Relaxed surfaces of YBi2ClO4 (P4/mmm)

Miller indices refer to the conventional cell with roughly a = 3.8 Å, c = 8.9 Å. A slab's termination, or an adsorbate's site, needn't be the most stable one. Unless it was free, the lattice is the bulk crystal's, which may come from another functional.

A (001) slab (8 Bi, 4 Cl, 16 O and 4 Y atoms), relaxed in r2SCAN+rVV10:
32
Lattice="5.4421 0 0 0 5.4421 0 0 0 33.0487" pbc="T T F"
Cl 0 0 7.947
Bi 2.721 0 9.586
Bi 0 2.721 9.586
O 1.375 1.375 10.703
O 4.067 1.375 10.703
O 1.375 4.067 10.703
O 4.067 4.067 10.703
Y 0 0 12.069
Y 2.721 2.721 12.093
O 1.357 1.357 13.458
O 4.085 1.357 13.458
O 1.357 4.085 13.458
O 4.085 4.085 13.458
Bi 2.721 0 14.568
Bi 0 2.721 14.568
Cl 0 0 16.531
Cl 2.721 2.721 16.517
Bi 2.721 0 18.481
Bi 0 2.721 18.481
O 1.364 1.364 19.59
O 4.078 1.364 19.59
O 1.364 4.078 19.59
O 4.078 4.078 19.59
Y 0 0 20.955
Y 2.721 2.721 20.98
O 1.346 1.346 22.345
O 4.096 1.346 22.345
O 1.346 4.096 22.345
O 4.096 4.096 22.345
Bi 2.721 0 23.463
Bi 0 2.721 23.463
Cl 2.721 2.721 25.101

A (001) slab (12 Bi, 6 Cl, 24 O and 6 Y atoms), relaxed in r2SCAN+rVV10 with the first 18 atoms held:
48
Lattice="5.4421 0 0 0 5.4421 0 0 0 41.9231" pbc="T T F"
Cl 0 0 16.524
Cl 2.721 2.721 16.524
Bi 2.721 0 18.475
Bi 0 2.721 18.475
O 1.361 1.361 19.585
O 4.082 1.361 19.585
O 1.361 4.082 19.585
O 4.082 4.082 19.585
Y 0 0 20.962
Y 2.721 2.721 20.962
O 1.361 1.361 22.338
O 4.082 1.361 22.338
O 1.361 4.082 22.338
O 4.082 4.082 22.338
Bi 2.721 0 23.448
Bi 0 2.721 23.448
Cl 0 0 25.399
Cl 2.721 2.721 25.399
Cl 0 0 7.947
Bi 2.721 0 9.586
Bi 0 2.721 9.586
O 1.375 1.375 10.703
O 4.067 1.375 10.703
O 1.375 4.067 10.703
O 4.067 4.067 10.703
Y 0 0 12.069
Y 2.721 2.721 12.093
O 1.357 1.357 13.458
O 4.085 1.357 13.458
O 1.357 4.085 13.458
O 4.085 4.085 13.458
Bi 2.721 0 14.568
Bi 0 2.721 14.568
Bi 2.721 0 27.355
Bi 0 2.721 27.355
O 1.364 1.364 28.465
O 4.078 1.364 28.465
O 1.364 4.078 28.465
O 4.078 4.078 28.465
Y 0 0 29.83
Y 2.721 2.721 29.854
O 1.346 1.346 31.22
O 4.096 1.346 31.22
O 1.346 4.096 31.22
O 4.096 4.096 31.22
Bi 2.721 0 32.337
Bi 0 2.721 32.337
Cl 2.721 2.721 33.976
